Relaxed structures from a DFT study of Hf on W's site beside an adatom of H in free-standing monolayer 2H-WSe2

They can include metastable forms and reference structures, such as a clean host or a free molecule. Learned potentials proposed many of the starting structures, and made any amorphous part.

A slab (HHfSe72W35, charge -1), relaxed in r2SCAN+rVV10:
109
Lattice="19.7951 0 0 -9.8975 17.143 0 0 0 19" pbc="T T F"
Se 3.299 1.905 7.74
Se 6.6 1.906 7.72
Se 9.899 1.904 7.715
Se 13.196 1.906 7.722
Se 16.496 1.904 7.744
Se 0 1.995 7.708
Se -1.658 4.775 7.728
Se 1.659 4.776 7.728
Se 4.951 4.764 7.72
Se 8.249 4.763 7.713
Se 11.548 4.763 7.714
Se 14.846 4.763 7.722
Se -3.298 7.624 7.715
Se 0 7.618 7.722
Se 3.3 7.625 7.714
Se 6.598 7.621 7.713
Se 9.898 7.62 7.711
Se 13.198 7.62 7.713
Se -4.941 10.472 7.71
Se -1.646 10.475 7.712
Se 1.647 10.475 7.713
Se 4.942 10.473 7.711
Se 8.247 10.477 7.714
Se 11.549 10.477 7.714
Se -6.582 13.318 7.716
Se -3.292 13.329 7.714
Se 0.001 13.33 7.712
Se 3.293 13.33 7.715
Se 6.582 13.318 7.717
Se 9.897 13.338 7.727
Se -8.173 16.153 7.69
Se -4.925 16.188 7.72
Se -1.642 16.187 7.713
Se 1.644 16.187 7.714
Se 4.925 16.188 7.723
Se 8.173 16.153 7.692
Hf 0 -0.001 9.378
W 1.676 2.894 9.406
W 4.956 2.862 9.39
W 8.252 2.86 9.379
W 11.544 2.859 9.381
W 14.84 2.862 9.393
W 18.12 2.893 9.408
W -3.307 5.733 9.388
W 0.001 5.724 9.393
W 3.309 5.733 9.386
W 6.602 5.718 9.379
W 9.898 5.717 9.377
W 13.194 5.718 9.38
W -4.946 8.574 9.378
W -1.65 8.576 9.381
W 1.651 8.576 9.381
W 4.948 8.574 9.378
W 8.249 8.571 9.376
W 11.548 8.571 9.376
W -6.584 11.416 9.379
W -3.293 11.424 9.378
W 0 11.427 9.378
W 3.294 11.424 9.379
W 6.585 11.416 9.379
W 9.898 11.426 9.381
W -8.223 14.254 9.386
W -4.934 14.278 9.382
W -1.643 14.282 9.379
W 1.644 14.282 9.38
W 4.934 14.277 9.385
W 8.223 14.254 9.388
W -6.554 17.141 9.394
W -3.279 17.138 9.383
W 0 17.14 9.38
W 3.28 17.139 9.386
W 6.554 17.141 9.396
Se 6.61 1.905 11.047
Se 9.898 1.905 11.044
Se 13.185 1.905 11.05
Se 4.959 4.771 11.049
Se 8.252 4.765 11.042
Se 11.544 4.765 11.043
Se -3.302 7.634 11.049
Se 0.001 7.631 11.049
Se 3.304 7.633 11.049
Se 6.601 7.622 11.041
Se 9.898 7.621 11.041
Se 13.195 7.623 11.042
Se -4.941 10.472 11.046
Se -1.647 10.478 11.045
Se 1.647 10.478 11.045
Se 4.942 10.472 11.046
Se 8.247 10.473 11.042
Se 11.55 10.473 11.042
Se -6.577 13.309 11.049
Se -3.289 13.326 11.045
Se 0 13.329 11.045
Se 3.289 13.326 11.047
Se 6.578 13.308 11.05
Se 9.898 13.327 11.045
Se -1.639 16.185 11.048
Se 1.638 16.184 11.049
Se 3.322 1.905 11.06
Se 16.474 1.905 11.062
Se -1.67 4.804 11.065
Se 1.673 4.804 11.063
Se 14.837 4.772 11.051
Se -8.148 16.133 11.09
Se 8.15 16.133 11.091
Se -4.913 16.183 11.053
Se 4.913 16.181 11.056
Se 0.001 2.107 11.163
H 0.002 0.473 11.31

A slab (HHfSe72W35, charge -1), relaxed in r2SCAN+rVV10:
109
Lattice="19.7951 0 0 -9.8975 17.143 0 0 0 19" pbc="T T F"
Se 3.3 1.904 7.216
Se 6.601 1.903 7.206
Se 9.897 1.904 7.206
Se 13.192 1.904 7.214
Se 16.491 1.915 7.22
Se 0.001 2.002 7.164
Se -1.658 4.787 7.211
Se 1.659 4.791 7.202
Se 4.95 4.764 7.206
Se 8.248 4.761 7.207
Se 11.545 4.761 7.209
Se 14.842 4.764 7.213
Se -3.3 7.626 7.206
Se -0.001 7.628 7.205
Se 3.299 7.627 7.202
Se 6.598 7.617 7.207
Se 9.897 7.617 7.209
Se 13.196 7.618 7.21
Se -4.942 10.47 7.206
Se -1.648 10.476 7.204
Se 1.646 10.477 7.202
Se 4.942 10.468 7.204
Se 8.246 10.471 7.215
Se 11.548 10.47 7.214
Se -6.58 13.312 7.212
Se -3.291 13.327 7.205
Se -0.001 13.329 7.202
Se 3.291 13.328 7.208
Se 6.577 13.307 7.2
Se 9.905 13.322 7.22
Se -8.163 16.141 7.164
Se -4.919 16.183 7.202
Se -1.642 16.185 7.202
Se 1.64 16.187 7.204
Se 4.916 16.184 7.199
Se 8.187 16.155 7.235
Hf 0.079 0.045 8.867
W 16.404 0.013 8.881
W -1.67 2.896 8.881
W 1.666 2.904 8.872
W 4.954 2.859 8.87
W 8.249 2.856 8.87
W 11.541 2.857 8.874
W 14.841 2.861 8.88
W -3.305 5.734 8.876
W 0.003 5.732 8.873
W 3.305 5.733 8.87
W 6.599 5.714 8.87
W 9.896 5.712 8.872
W 13.192 5.715 8.875
W -4.946 8.572 8.874
W -1.65 8.578 8.872
W 1.65 8.578 8.87
W 4.946 8.57 8.871
W 8.246 8.565 8.874
W 11.546 8.565 8.875
W -6.583 11.412 8.876
W -3.293 11.424 8.872
W 0 11.428 8.87
W 3.293 11.421 8.871
W 6.58 11.413 8.876
W 9.899 11.42 8.88
W -8.224 14.247 8.881
W 8.215 14.198 8.881
W -4.931 14.278 8.873
W -1.643 14.281 8.87
W 1.641 14.283 8.871
W 4.936 14.278 8.872
W -6.549 17.132 8.872
W -3.28 17.137 8.87
W -0.002 17.14 8.87
W 3.277 17.133 8.876
Se 3.303 1.906 10.527
Se 6.601 1.903 10.534
Se 9.893 1.903 10.536
Se 13.185 1.905 10.539
Se 16.489 1.925 10.545
Se -1.656 4.794 10.542
Se 1.662 4.793 10.54
Se 4.95 4.764 10.534
Se 8.246 4.76 10.535
Se 11.543 4.761 10.538
Se 14.841 4.77 10.54
Se -3.299 7.629 10.541
Se 0.001 7.63 10.538
Se 3.298 7.627 10.538
Se 6.595 7.615 10.536
Se 9.896 7.614 10.539
Se 13.197 7.618 10.539
Se -4.939 10.47 10.542
Se -1.646 10.477 10.537
Se 1.645 10.476 10.537
Se 4.935 10.463 10.54
Se 8.243 10.465 10.539
Se 11.553 10.466 10.54
Se -6.573 13.311 10.542
Se -3.288 13.327 10.538
Se -0.001 13.328 10.537
Se 3.286 13.325 10.535
Se 9.912 13.316 10.545
Se -4.915 16.184 10.54
Se -1.643 16.185 10.538
Se 1.632 16.184 10.54
Se 8.184 16.153 10.463
Se 0.008 2.009 10.583
Se 6.564 13.296 10.551
Se -8.153 16.144 10.583
Se 4.9 16.178 10.552
H 7.7 15.873 11.836

A slab (HHfSe72W35, charge -1), relaxed in r2SCAN+rVV10:
109
Lattice="19.7951 0 0 -9.8975 17.143 0 0 0 19" pbc="T T F"
Se -0.006 1.991 7.737
Se -4.943 10.472 7.75
Se -1.646 10.478 7.749
Se -8.185 16.147 7.73
Se -4.929 16.184 7.75
Se -1.643 16.186 7.748
Se 3.296 1.905 7.764
Se 6.6 1.904 7.751
Se 9.9 1.904 7.756
Se 13.201 1.9 7.774
Se 16.505 1.888 7.82
Se -1.656 4.788 7.762
Se 1.658 4.787 7.753
Se 4.949 4.764 7.752
Se 8.248 4.761 7.751
Se 11.548 4.758 7.758
Se 14.849 4.756 7.769
Se -3.299 7.626 7.753
Se 0.002 7.629 7.752
Se 3.302 7.629 7.75
Se 6.598 7.619 7.755
Se 9.896 7.617 7.755
Se 13.198 7.616 7.754
Se 1.651 10.479 7.753
Se 4.948 10.475 7.763
Se 8.242 10.475 7.767
Se 11.546 10.473 7.758
Se -6.587 13.316 7.757
Se -3.292 13.329 7.75
Se 0.004 13.331 7.754
Se 3.299 13.329 7.771
Se 6.587 13.322 7.785
Se 9.89 13.334 7.788
Se 8.176 16.148 7.784
Se 1.646 16.187 7.763
Se 4.935 16.185 7.808
Hf 0.022 0.019 9.444
W 13.165 -0.001 9.446
W -1.651 2.913 9.445
W 1.669 2.901 9.428
W 4.952 2.859 9.416
W 8.248 2.857 9.416
W 11.545 2.856 9.428
W 14.837 2.861 9.447
W -3.3 5.736 9.428
W 0.004 5.736 9.423
W 3.305 5.734 9.418
W 6.599 5.714 9.416
W 9.896 5.712 9.418
W 13.194 5.716 9.423
W -4.946 8.573 9.418
W -1.648 8.58 9.418
W 1.652 8.578 9.418
W 4.947 8.571 9.422
W 8.246 8.565 9.422
W 11.548 8.566 9.418
W -6.584 11.415 9.42
W -3.293 11.425 9.416
W 0 11.427 9.418
W 3.293 11.42 9.428
W 6.586 11.415 9.441
W 9.898 11.413 9.431
W -8.221 14.249 9.434
W -4.934 14.277 9.418
W -1.645 14.282 9.416
W 1.642 14.279 9.429
W -6.554 17.138 9.423
W -3.284 17.136 9.415
W -0.006 17.14 9.421
W 8.223 14.235 9.468
W 4.933 14.263 9.455
W 6.562 17.121 9.496
Se 3.307 1.907 11.079
Se 6.6 1.903 11.079
Se 9.889 1.904 11.085
Se 13.18 1.912 11.107
Se 0.014 2.009 11.144
Se 16.502 1.965 11.109
Se -1.65 4.81 11.101
Se 1.664 4.794 11.09
Se 4.951 4.764 11.08
Se 8.246 4.76 11.081
Se 11.542 4.765 11.086
Se 14.841 4.781 11.094
Se -3.298 7.636 11.088
Se 0.002 7.634 11.086
Se 3.299 7.626 11.087
Se 6.597 7.613 11.084
Se 9.898 7.614 11.083
Se 13.198 7.621 11.084
Se -4.939 10.471 11.085
Se -1.648 10.478 11.084
Se 1.642 10.472 11.088
Se 4.937 10.46 11.097
Se 8.249 10.459 11.095
Se 11.557 10.463 11.086
Se -6.572 13.31 11.091
Se -3.291 13.327 11.082
Se -0.008 13.326 11.087
Se 3.273 13.309 11.104
Se 6.576 13.294 11.129
Se 9.922 13.298 11.103
Se -8.152 16.146 11.137
Se 4.837 16.146 11.132
Se -4.92 16.184 11.086
Se -1.65 16.185 11.085
Se 1.615 16.182 11.098
Se 8.352 16.076 11.237
H 6.837 16.746 11.27

A slab (HHfSe72W35, charge -1), relaxed in HSE06:
109
Lattice="19.7233 0 0 -9.8616 17.0809 0 0 0 19" pbc="T T F"
Se 3.288 1.898 7.741
Se 6.576 1.899 7.719
Se 9.862 1.897 7.713
Se 13.147 1.899 7.719
Se 16.436 1.898 7.742
Se 0 1.994 7.706
Se 4.932 4.746 7.72
Se 8.219 4.745 7.712
Se 11.505 4.745 7.712
Se 14.791 4.746 7.72
Se -1.652 4.757 7.729
Se 1.652 4.757 7.729
Se -3.287 7.596 7.713
Se 0 7.588 7.722
Se 3.287 7.595 7.713
Se 6.574 7.591 7.711
Se 9.862 7.591 7.709
Se 13.15 7.591 7.711
Se -4.923 10.433 7.708
Se -1.64 10.435 7.711
Se 1.641 10.435 7.711
Se 4.923 10.433 7.708
Se 8.217 10.437 7.711
Se 11.507 10.437 7.711
Se -6.557 13.268 7.712
Se -3.28 13.28 7.712
Se 0 13.28 7.71
Se 3.28 13.28 7.712
Se 6.558 13.268 7.712
Se 9.862 13.288 7.724
Se -8.137 16.091 7.684
Se -4.906 16.129 7.719
Se -1.636 16.128 7.711
Se 1.637 16.128 7.711
Se 4.906 16.13 7.719
Se 8.137 16.091 7.684
W 3.335 -0.001 9.389
W 16.389 -0.001 9.389
W 8.222 2.849 9.375
W 11.501 2.849 9.375
W 1.673 2.884 9.405
W 4.94 2.852 9.387
W 14.784 2.852 9.387
W 18.05 2.885 9.405
W -3.297 5.712 9.383
W 0 5.702 9.391
W 3.297 5.712 9.383
W 6.578 5.697 9.375
W 9.862 5.695 9.371
W 13.145 5.697 9.375
W -4.929 8.542 9.373
W -1.644 8.544 9.377
W 1.645 8.544 9.377
W 4.929 8.542 9.373
W 8.218 8.539 9.37
W 11.505 8.539 9.37
W -6.561 11.373 9.372
W -3.281 11.382 9.372
W 0 11.385 9.373
W 3.282 11.382 9.372
W 6.561 11.373 9.372
W 9.862 11.383 9.373
W -8.192 14.199 9.378
W -4.915 14.225 9.376
W -1.637 14.23 9.373
W 1.638 14.23 9.373
W 4.916 14.225 9.376
W 8.193 14.199 9.379
Hf -9.862 17.078 9.371
W -3.266 17.076 9.378
W 0 17.078 9.374
W 3.267 17.076 9.378
Se 6.588 1.897 11.039
Se 9.862 1.897 11.035
Se 13.136 1.897 11.039
Se 8.222 4.747 11.034
Se 11.502 4.747 11.034
Se 4.942 4.754 11.042
Se 14.781 4.754 11.042
Se -3.292 7.607 11.041
Se 0 7.603 11.043
Se 3.292 7.606 11.041
Se 6.577 7.595 11.033
Se 9.862 7.593 11.031
Se 13.147 7.595 11.033
Se -4.924 10.434 11.036
Se -1.641 10.44 11.037
Se 1.641 10.44 11.037
Se 4.924 10.434 11.036
Se 8.216 10.434 11.031
Se 11.507 10.434 11.031
Se -6.553 13.259 11.039
Se -3.277 13.277 11.036
Se 0 13.28 11.036
Se 3.277 13.277 11.036
Se 6.554 13.259 11.039
Se 9.862 13.277 11.031
Se -4.894 16.122 11.044
Se -1.632 16.125 11.039
Se 1.633 16.125 11.039
Se 4.894 16.122 11.044
Se 3.314 1.897 11.053
Se 16.41 1.897 11.053
Se -1.668 4.789 11.059
Se 1.668 4.788 11.059
Se -8.116 16.071 11.081
Se 8.116 16.07 11.082
Se 0 2.113 11.164
H -0.006 0.505 11.316

A slab (HHfSe72W35, charge -2, net moment 1 μB), relaxed in r2SCAN+rVV10:
109
Lattice="19.7951 0 0 -9.8975 17.143 0 0 0 19" pbc="T T F"
Se 3.302 1.905 7.734
Se 6.599 1.908 7.725
Se 9.898 1.905 7.712
Se 13.197 1.908 7.724
Se 16.494 1.904 7.734
Se 0.001 2.001 7.716
Se -1.657 4.777 7.733
Se 1.658 4.777 7.733
Se 4.951 4.763 7.725
Se 8.248 4.763 7.72
Se 11.548 4.763 7.72
Se 14.845 4.763 7.725
Se -3.3 7.625 7.719
Se 0 7.617 7.72
Se 3.301 7.625 7.72
Se 6.598 7.62 7.711
Se 9.898 7.623 7.717
Se 13.198 7.62 7.711
Se -4.942 10.472 7.713
Se -1.648 10.473 7.719
Se 1.649 10.473 7.719
Se 4.943 10.472 7.713
Se 8.249 10.478 7.716
Se 11.548 10.478 7.716
Se -6.581 13.319 7.717
Se -3.292 13.33 7.711
Se 0 13.332 7.717
Se 3.293 13.33 7.71
Se 6.582 13.319 7.716
Se 9.898 13.338 7.721
Se -8.171 16.154 7.692
Se -4.925 16.189 7.722
Se -1.641 16.189 7.715
Se 1.642 16.189 7.715
Se 4.926 16.188 7.722
Se 8.172 16.154 7.692
Hf 0.001 -0.001 9.375
W 3.347 0.008 9.393
W 9.898 0.005 9.379
W 16.449 0.008 9.393
W 1.694 2.892 9.408
W 4.948 2.858 9.392
W 8.258 2.854 9.38
W 11.538 2.854 9.38
W 14.848 2.858 9.391
W 18.102 2.891 9.407
W -3.308 5.732 9.389
W 0.001 5.731 9.395
W 3.309 5.732 9.389
W 6.6 5.725 9.381
W 9.898 5.717 9.378
W 13.196 5.725 9.381
W -1.644 8.57 9.383
W 1.644 8.57 9.383
W 4.956 8.572 9.379
W 8.24 8.571 9.377
W 11.556 8.571 9.377
W 14.841 8.572 9.379
W -6.586 11.418 9.378
W -3.297 11.432 9.378
W 0 11.428 9.379
W 3.298 11.432 9.378
W 6.586 11.418 9.378
W 9.898 11.435 9.379
W -8.229 14.249 9.384
W 8.229 14.249 9.384
W -4.928 14.276 9.382
W -1.652 14.282 9.379
W 1.653 14.282 9.378
W 4.929 14.275 9.381
W -3.28 17.138 9.383
W 3.281 17.138 9.383
Se 6.609 1.906 11.045
Se 9.898 1.904 11.048
Se 13.187 1.906 11.044
Se 4.96 4.77 11.049
Se 8.251 4.764 11.039
Se 11.545 4.764 11.039
Se 14.836 4.77 11.048
Se -3.305 7.635 11.047
Se 3.306 7.635 11.047
Se 6.601 7.623 11.046
Se 9.898 7.624 11.036
Se 13.195 7.623 11.046
Se -4.942 10.473 11.043
Se -1.648 10.478 11.041
Se 1.649 10.478 11.041
Se 4.943 10.473 11.043
Se 8.248 10.476 11.038
Se 11.548 10.476 11.038
Se -6.577 13.311 11.045
Se -3.289 13.328 11.048
Se 0.001 13.332 11.039
Se 3.29 13.328 11.048
Se 6.578 13.311 11.045
Se 9.898 13.328 11.046
Se -1.638 16.186 11.045
Se 1.639 16.186 11.045
Se 4.915 16.181 11.049
Se 3.325 1.903 11.068
Se 16.471 1.903 11.068
Se -1.671 4.804 11.063
Se 1.672 4.805 11.063
Se 0 7.631 11.056
Se -8.148 16.133 11.084
Se 8.149 16.133 11.083
Se -4.913 16.182 11.05
Se 0.001 2.114 11.155
H 0.011 0.483 11.308

A slab (HHfSe72W35, charge -2, net moment 1 μB), relaxed in r2SCAN+rVV10:
109
Lattice="19.7951 0 0 -9.8975 17.143 0 0 0 19" pbc="T T F"
Se 3.302 1.905 7.735
Se 6.602 1.904 7.725
Se 9.9 1.902 7.712
Se 13.2 1.902 7.718
Se 16.501 1.9 7.722
Se 0.007 1.988 7.693
Se -1.652 4.781 7.719
Se 1.661 4.781 7.724
Se 4.953 4.759 7.726
Se 8.25 4.759 7.72
Se 11.552 4.758 7.718
Se 14.85 4.759 7.718
Se -3.298 7.624 7.715
Se 0.002 7.624 7.713
Se 3.303 7.624 7.717
Se 6.6 7.617 7.713
Se 9.9 7.617 7.72
Se 13.2 7.617 7.712
Se -4.943 10.47 7.72
Se -1.649 10.476 7.72
Se 1.65 10.474 7.719
Se 4.945 10.468 7.716
Se 8.252 10.473 7.725
Se 11.549 10.472 7.725
Se -6.588 13.317 7.732
Se -3.299 13.332 7.72
Se -0.001 13.331 7.719
Se 3.294 13.327 7.711
Se 6.585 13.312 7.723
Se 9.897 13.33 7.734
Se -8.163 16.141 7.715
Se 8.178 16.142 7.692
Se -4.929 16.188 7.731
Se -1.642 16.187 7.719
Se 1.644 16.185 7.714
Se 4.929 16.181 7.718
Hf 0.001 -0.002 9.374
W 3.354 0.017 9.407
W 9.903 0.003 9.38
W 16.455 0 9.385
W 11.544 2.849 9.378
W 1.681 2.892 9.395
W 4.951 2.854 9.393
W 8.26 2.851 9.381
W 14.853 2.852 9.381
W 18.124 2.889 9.385
W -3.301 5.728 9.38
W 0.003 5.734 9.384
W 3.306 5.73 9.385
W 6.602 5.722 9.381
W 9.902 5.711 9.378
W 13.202 5.719 9.378
W -1.644 8.569 9.38
W 1.647 8.569 9.38
W 4.955 8.567 9.381
W 8.242 8.563 9.381
W 11.557 8.563 9.381
W 14.845 8.564 9.38
W -6.586 11.41 9.388
W -3.296 11.432 9.383
W 0.001 11.427 9.38
W 3.299 11.43 9.38
W 6.586 11.413 9.384
W 9.901 11.428 9.391
W 8.232 14.239 9.393
W 11.557 14.23 9.406
W -4.932 14.276 9.394
W -1.652 14.28 9.383
W 1.653 14.28 9.379
W 4.931 14.271 9.382
W -3.278 17.14 9.388
W 3.285 17.135 9.379
Se 6.612 1.907 11.049
Se 9.904 1.903 11.046
Se 13.197 1.902 11.039
Se 16.492 1.905 11.048
Se -1.657 4.789 11.047
Se 4.957 4.768 11.046
Se 8.253 4.761 11.04
Se 11.552 4.758 11.037
Se 14.847 4.761 11.04
Se -3.298 7.624 11.044
Se 0.001 7.628 11.05
Se 3.303 7.629 11.046
Se 6.6 7.617 11.048
Se 9.9 7.614 11.039
Se 13.2 7.613 11.047
Se -4.937 10.462 11.047
Se -1.646 10.474 11.042
Se 1.65 10.475 11.041
Se 4.941 10.467 11.046
Se 8.246 10.465 11.044
Se 11.55 10.462 11.048
Se 0.003 13.33 11.041
Se 3.291 13.326 11.049
Se 6.575 13.306 11.05
Se -1.631 16.186 11.047
Se 1.645 16.185 11.043
Se 4.921 16.181 11.046
Se 3.313 1.924 11.068
Se 0.001 2.018 11.085
Se 1.661 4.794 11.052
Se -6.571 13.292 11.062
Se -3.288 13.326 11.055
Se 9.885 13.311 11.066
Se 8.152 16.133 11.083
Se -4.899 16.186 11.062
Se -8.065 16.085 11.154
H -9.467 16.919 11.308

A slab (HHfSe72W35, charge -2, net moment 1 μB), relaxed in r2SCAN+rVV10:
109
Lattice="19.7951 0 0 -9.8975 17.143 0 0 0 19" pbc="T T F"
Se 6.603 1.903 7.248
Se 9.9 1.903 7.25
Se 0.005 1.992 7.197
Se -1.657 4.783 7.248
Se 1.657 4.79 7.24
Se 4.95 4.765 7.248
Se 8.249 4.762 7.249
Se -3.299 7.627 7.249
Se -0.001 7.628 7.248
Se 3.299 7.628 7.246
Se -4.942 10.472 7.25
Se -1.647 10.477 7.249
Se 1.648 10.479 7.249
Se 4.941 10.472 7.245
Se -6.583 13.315 7.249
Se -3.291 13.327 7.249
Se 0.002 13.33 7.249
Se -8.169 16.149 7.198
Se 8.168 16.144 7.213
Se -4.92 16.182 7.241
Se -1.641 16.184 7.246
Se 1.643 16.185 7.244
Se 3.302 1.905 7.251
Se 13.197 1.9 7.254
Se 16.497 1.897 7.268
Se 11.549 4.761 7.252
Se 14.848 4.76 7.256
Se 6.599 7.62 7.25
Se 9.899 7.62 7.252
Se 13.198 7.619 7.254
Se 8.245 10.477 7.255
Se 11.547 10.478 7.257
Se 3.296 13.331 7.255
Se 6.585 13.323 7.255
Se 9.892 13.336 7.268
Se 4.935 16.182 7.254
Hf 0.014 0.008 8.876
W -1.658 2.893 8.914
W 1.667 2.901 8.906
W 4.953 2.859 8.909
W 8.25 2.856 8.912
W 11.546 2.856 8.914
W 14.844 2.854 8.92
W -3.3 5.731 8.917
W 0.002 5.729 8.912
W 3.302 5.731 8.911
W 6.6 5.715 8.912
W 9.898 5.713 8.914
W 13.197 5.715 8.916
W -4.945 8.573 8.917
W -1.649 8.578 8.915
W 1.649 8.578 8.913
W 4.945 8.574 8.913
W 8.247 8.57 8.915
W 11.549 8.57 8.917
W -6.583 11.418 8.918
W -3.293 11.425 8.916
W -0.001 11.428 8.915
W 3.296 11.423 8.916
W 6.579 11.415 8.914
W 9.895 11.427 8.921
W -8.222 14.259 8.915
W -4.934 14.279 8.913
W -1.643 14.281 8.913
W 1.644 14.284 8.916
W 4.936 14.278 8.928
W 8.213 14.262 8.937
W -6.55 17.135 8.906
W -3.282 17.135 8.911
W 0.001 17.137 8.913
W 3.279 17.131 8.913
W 6.56 17.121 8.937
Se 3.3 1.904 10.562
Se 6.6 1.903 10.574
Se 9.897 1.903 10.576
Se 13.192 1.898 10.578
Se 16.5 1.911 10.58
Se 0.009 1.978 10.605
Se -1.652 4.782 10.582
Se 1.658 4.784 10.579
Se 4.949 4.763 10.574
Se 8.247 4.76 10.577
Se 11.547 4.76 10.578
Se 14.847 4.763 10.579
Se -3.297 7.627 10.584
Se 0.001 7.626 10.579
Se 3.299 7.626 10.579
Se 6.597 7.618 10.576
Se 9.897 7.618 10.579
Se 13.198 7.619 10.58
Se -4.94 10.472 10.584
Se -1.647 10.477 10.582
Se 1.647 10.476 10.58
Se 4.94 10.468 10.585
Se 8.241 10.473 10.579
Se 11.55 10.475 10.58
Se -6.581 13.32 10.582
Se -3.291 13.33 10.579
Se 0 13.33 10.58
Se 3.286 13.325 10.585
Se 6.572 13.31 10.602
Se 9.906 13.331 10.582
Se 8.143 16.128 10.646
Se -8.18 16.161 10.605
Se -4.924 16.185 10.58
Se -1.643 16.186 10.579
Se 1.639 16.186 10.584
Se 4.917 16.178 10.603
H 7.088 15.522 11.803

A slab (HHfSe72W35, net moment 1 μB), relaxed in r2SCAN+rVV10:
109
Lattice="19.7951 0 0 -9.8975 17.143 0 0 0 19" pbc="T T F"
Se 6.602 1.905 7.836
Se 9.892 1.906 7.834
Se 13.174 1.91 7.833
Se 16.443 1.933 7.81
Se 0.019 2.002 7.806
Se -1.664 4.785 7.833
Se 1.66 4.81 7.819
Se 4.951 4.763 7.837
Se 8.244 4.764 7.839
Se 11.538 4.767 7.835
Se 14.831 4.778 7.835
Se -3.302 7.627 7.833
Se -0.002 7.628 7.837
Se 3.303 7.629 7.837
Se 6.598 7.62 7.836
Se 9.894 7.619 7.836
Se 13.191 7.623 7.837
Se -4.939 10.466 7.832
Se -1.645 10.475 7.835
Se 1.65 10.477 7.835
Se 4.943 10.471 7.832
Se 8.245 10.469 7.838
Se 11.55 10.47 7.839
Se -6.576 13.306 7.839
Se -3.285 13.321 7.837
Se 0.004 13.328 7.833
Se 3.294 13.329 7.834
Se 6.585 13.311 7.837
Se 9.9 13.319 7.836
Se -8.154 16.141 7.812
Se 8.168 16.129 7.777
Se -4.895 16.169 7.82
Se -1.636 16.185 7.837
Se 1.643 16.187 7.833
Se 4.923 16.19 7.833
Se 3.295 1.894 7.86
W 9.902 0.002 9.501
W 13.179 0.003 9.499
W 16.455 0.003 9.499
H 18.037 1.014 9.499
W 1.663 2.947 9.502
W 4.955 2.858 9.503
W 8.247 2.856 9.503
W 11.534 2.863 9.501
W 14.814 2.873 9.499
W 18.118 2.895 9.5
W 0 5.724 9.502
W 3.303 5.728 9.503
W 6.595 5.718 9.503
W 9.893 5.717 9.503
W 13.186 5.721 9.502
W 16.485 5.73 9.501
W -4.948 8.57 9.503
W -1.652 8.574 9.502
W 1.65 8.577 9.502
W 4.95 8.574 9.503
W 8.246 8.567 9.503
W 11.543 8.569 9.503
W -6.58 11.408 9.503
W -3.293 11.418 9.503
W 0.003 11.427 9.502
W 3.297 11.425 9.502
W 6.585 11.412 9.502
W 9.897 11.421 9.503
W 8.24 14.243 9.501
W 11.565 14.241 9.503
W -4.927 14.278 9.503
W -1.638 14.277 9.502
W 1.647 14.283 9.501
W 4.938 14.283 9.5
W -6.512 17.095 9.503
W -3.281 17.14 9.503
Hf 9.885 17.097 9.501
Se 3.294 1.894 11.145
Se 6.602 1.905 11.17
Se 9.893 1.906 11.17
Se 13.176 1.909 11.167
Se 16.443 1.932 11.187
Se 0.017 2.001 11.195
Se -1.664 4.784 11.169
Se 1.658 4.81 11.185
Se 4.95 4.763 11.169
Se 8.245 4.763 11.167
Se 11.539 4.766 11.169
Se 14.832 4.776 11.167
Se -3.302 7.626 11.171
Se -0.002 7.627 11.167
Se 3.302 7.63 11.169
Se 6.597 7.62 11.17
Se 9.894 7.619 11.17
Se 13.192 7.622 11.169
Se -4.939 10.466 11.174
Se -1.644 10.474 11.169
Se 1.65 10.477 11.17
Se 4.942 10.472 11.172
Se 8.244 10.47 11.168
Se 11.549 10.471 11.167
Se -6.577 13.306 11.167
Se -3.285 13.321 11.169
Se 0.006 13.329 11.17
Se 3.295 13.33 11.167
Se 6.584 13.313 11.165
Se 9.899 13.32 11.169
Se -8.155 16.141 11.192
Se 8.166 16.131 11.223
Se -4.895 16.17 11.186
Se -1.634 16.185 11.167
Se 1.645 16.188 11.168
Se 4.924 16.191 11.166
